Relaxed structures: F-43m YPtSb(110) on Fm-3m LiI(110)

3 cells of YPtSb(110) on 4 of LiI(110), with [1-1-2] along [1-10]; the film is strained by +5.0% and +5.0% in the plane and −3.7% along its normal. The learned potential PET-MAD placed the film on the substrate, for up to three pairs of terminations. DFT then relaxed up to 6 Å on each side of the interface, with the rest of the substrate held and the rest of the film rigid, and the same atoms of each slab alone.

The interface (36 I, 36 Li, 30 Pt, 30 Sb and 30 Y atoms), relaxed in r2SCAN+rVV10:
162
Lattice="8.443 0 0 0 11.9402 0 0 0 53.76" pbc="T T F"
I 0.007 2.985 7.062
I 4.229 2.985 7.062
I 0.007 8.955 7.062
I 4.229 8.955 7.062
Li 0.002 0.009 7.49
Li 4.223 0.009 7.49
Li 0.002 5.979 7.49
Li 4.223 5.979 7.49
Li 2.121 2.994 8.987
Li 6.342 2.994 8.987
Li 2.121 8.965 8.987
Li 6.342 8.965 8.987
I 2.113 0.003 9.271
I 6.335 0.003 9.271
I 2.113 5.973 9.271
I 6.335 5.973 9.271
I 4.22 2.979 11.316
I 8.441 2.979 11.316
I 4.22 8.949 11.316
I 8.441 8.949 11.316
Li 0.001 0.003 11.403
Li 4.222 0.003 11.403
Li 0.001 5.973 11.403
Li 4.222 5.973 11.403
I 2.111 0 13.401
I 6.332 0 13.401
Li 2.111 2.985 13.401
Li 6.332 2.985 13.401
I 2.111 5.97 13.401
I 6.332 5.97 13.401
Li 2.111 8.955 13.401
Li 6.332 8.955 13.401
Li 0 0 15.512
Li 4.221 0 15.512
I 0 2.985 15.512
I 4.221 2.985 15.512
Li 0 5.97 15.512
Li 4.221 5.97 15.512
I 0 8.955 15.512
I 4.221 8.955 15.512
I 2.111 0 17.622
I 6.332 0 17.622
Li 2.111 2.985 17.622
Li 6.332 2.985 17.622
I 2.111 5.97 17.622
I 6.332 5.97 17.622
Li 2.111 8.955 17.622
Li 6.332 8.955 17.622
Li 4.266 5.896 19.684
I 4.209 9.005 19.684
Li 0.024 0.033 19.805
I 4.262 2.951 19.756
I 8.44 3.057 19.793
Li 0 5.995 19.759
I 0.082 8.908 19.804
Li 4.254 0.038 19.885
Li 6.197 9.013 21.597
I 1.985 0.063 21.849
I 2.336 5.955 21.821
I 6.27 6.171 21.844
Li 2.317 8.998 21.807
Li 6.361 2.844 21.867
I 6.471 11.809 21.891
Li 2.262 2.916 21.99
Li 0.069 5.63 23.103
I 4.462 2.643 23.93
Li 0.058 0.233 24.061
I 8.305 3.155 24.075
I 3.977 9.619 24.127
I 0.361 7.619 24.911
Li 3.784 4.934 25.294
Li 6.403 8.906 25.346
Y 5.084 1.301 26.807
Sb 7.884 11.261 26.761
Y 8.022 5.161 26.926
Sb 5.084 7.016 26.94
Y 2.472 9.057 26.904
Pt 7.825 2.231 27.082
Sb 2.216 3.237 27.053
Pt 5.178 10.403 27.124
Pt 2.353 6.151 27.232
Y 0.919 1.159 29.123
Sb 6.506 3.209 29.143
Pt 6.601 6.159 29.147
Y 6.584 9.147 29.105
Pt 0.951 10.118 29.089
Sb 3.653 11.209 29.133
Pt 3.75 2.146 29.164
Y 3.817 5.097 29.22
Sb 0.859 7.218 29.166
Y 5.18 1.169 31.374
Pt 7.937 2.208 31.373
Sb 2.305 3.202 31.375
Y 7.995 5.15 31.374
Pt 2.308 6.188 31.373
Sb 5.12 7.182 31.375
Y 2.366 9.13 31.374
Pt 5.122 10.168 31.373
Sb 7.934 11.162 31.375
Y 0.959 1.169 33.609
Pt 3.715 2.208 33.608
Sb 6.527 3.202 33.609
Y 3.773 5.15 33.609
Pt 6.53 6.188 33.608
Sb 0.898 7.182 33.609
Y 6.588 9.13 33.609
Pt 0.901 10.168 33.608
Sb 3.712 11.162 33.609
Y 5.18 1.169 35.843
Pt 7.937 2.208 35.843
Sb 2.305 3.202 35.844
Y 7.995 5.15 35.843
Pt 2.308 6.188 35.843
Sb 5.12 7.182 35.844
Y 2.366 9.13 35.843
Pt 5.122 10.168 35.843
Sb 7.934 11.162 35.844
Y 0.959 1.169 38.078
Pt 3.715 2.208 38.077
Sb 6.527 3.202 38.078
Y 3.773 5.15 38.078
Pt 6.53 6.188 38.077
Sb 0.898 7.182 38.078
Y 6.588 9.13 38.078
Pt 0.901 10.168 38.077
Sb 3.712 11.162 38.078
Y 5.18 1.169 40.312
Pt 7.937 2.208 40.312
Sb 2.305 3.202 40.313
Y 7.995 5.15 40.312
Pt 2.308 6.188 40.312
Sb 5.12 7.182 40.313
Y 2.366 9.13 40.312
Pt 5.122 10.168 40.312
Sb 7.934 11.162 40.313
Y 0.959 1.169 42.547
Pt 3.715 2.208 42.546
Sb 6.527 3.202 42.547
Y 3.773 5.15 42.547
Pt 6.53 6.188 42.546
Sb 0.898 7.182 42.547
Y 6.588 9.13 42.547
Pt 0.901 10.168 42.546
Sb 3.712 11.162 42.547
Y 5.216 1.145 44.778
Pt 7.969 2.183 44.8
Sb 2.277 3.223 44.753
Y 8.03 5.125 44.778
Pt 2.34 6.163 44.8
Sb 5.091 7.203 44.753
Y 2.402 9.105 44.778
Pt 5.155 10.143 44.8
Sb 7.905 11.183 44.753
Pt 3.711 2.2 46.76
Pt 6.526 6.18 46.76
Pt 0.897 10.161 46.76
Y 1.004 1.136 46.92
Y 3.819 5.116 46.92
Y 6.633 9.096 46.92
Sb 6.483 3.236 47.045
Sb 0.854 7.216 47.045
Sb 3.669 11.196 47.045

The strained slab of F-43m YPtSb(110) alone (30 Pt, 30 Sb and 30 Y atoms), relaxed in r2SCAN+rVV10:
90
Lattice="8.443 0 0 0 11.9402 0 0 0 33.6" pbc="T T F"
Sb 2.583 3.542 6.692
Sb 5.397 7.522 6.692
Sb 8.211 11.502 6.692
Y 5.519 1.465 6.822
Y 8.333 5.445 6.822
Y 2.704 9.425 6.822
Pt 8.201 2.553 7.016
Pt 2.572 6.533 7.016
Pt 5.387 10.513 7.016
Y 1.287 1.474 8.971
Pt 4.075 2.483 8.982
Sb 6.794 3.549 8.997
Y 4.101 5.454 8.971
Pt 6.889 6.463 8.982
Sb 1.165 7.529 8.997
Y 6.916 9.434 8.971
Pt 1.261 10.443 8.982
Sb 3.98 11.509 8.997
Y 5.48 1.493 11.214
Pt 8.236 2.532 11.213
Sb 2.605 3.526 11.214
Y 8.294 5.473 11.214
Pt 2.608 6.512 11.213
Sb 5.419 7.506 11.214
Y 2.666 9.453 11.214
Pt 5.422 10.492 11.213
Sb 8.234 11.486 11.214
Y 1.259 1.493 13.448
Pt 4.015 2.532 13.448
Sb 6.827 3.526 13.449
Y 4.073 5.473 13.448
Pt 6.829 6.512 13.448
Sb 1.198 7.506 13.449
Y 6.887 9.453 13.448
Pt 1.201 10.492 13.448
Sb 4.012 11.486 13.449
Y 5.48 1.493 15.683
Pt 8.236 2.532 15.682
Sb 2.605 3.526 15.683
Y 8.294 5.473 15.683
Pt 2.608 6.512 15.682
Sb 5.419 7.506 15.683
Y 2.666 9.453 15.683
Pt 5.422 10.492 15.682
Sb 8.234 11.486 15.683
Y 1.259 1.493 17.918
Pt 4.015 2.532 17.917
Sb 6.827 3.526 17.918
Y 4.073 5.473 17.918
Pt 6.829 6.512 17.917
Sb 1.198 7.506 17.918
Y 6.887 9.453 17.918
Pt 1.201 10.492 17.917
Sb 4.012 11.486 17.918
Y 5.48 1.493 20.152
Pt 8.236 2.532 20.151
Sb 2.605 3.526 20.152
Y 8.294 5.473 20.152
Pt 2.608 6.512 20.151
Sb 5.419 7.506 20.152
Y 2.666 9.453 20.152
Pt 5.422 10.492 20.151
Sb 8.234 11.486 20.152
Y 1.259 1.493 22.387
Pt 4.015 2.532 22.386
Sb 6.827 3.526 22.387
Y 4.073 5.473 22.387
Pt 6.829 6.512 22.386
Sb 1.198 7.506 22.387
Y 6.887 9.453 22.387
Pt 1.201 10.492 22.386
Sb 4.012 11.486 22.387
Y 5.516 1.469 24.618
Pt 8.269 2.506 24.639
Sb 2.576 3.546 24.593
Y 8.33 5.449 24.618
Pt 2.64 6.486 24.639
Sb 5.391 7.526 24.593
Y 2.701 9.429 24.618
Pt 5.455 10.466 24.639
Sb 8.205 11.507 24.593
Pt 4.011 2.524 26.599
Pt 6.825 6.504 26.599
Pt 1.197 10.484 26.599
Y 1.304 1.46 26.76
Y 4.119 5.44 26.76
Y 6.933 9.42 26.76
Sb 6.783 3.56 26.885
Sb 1.154 7.54 26.885
Sb 3.969 11.52 26.885
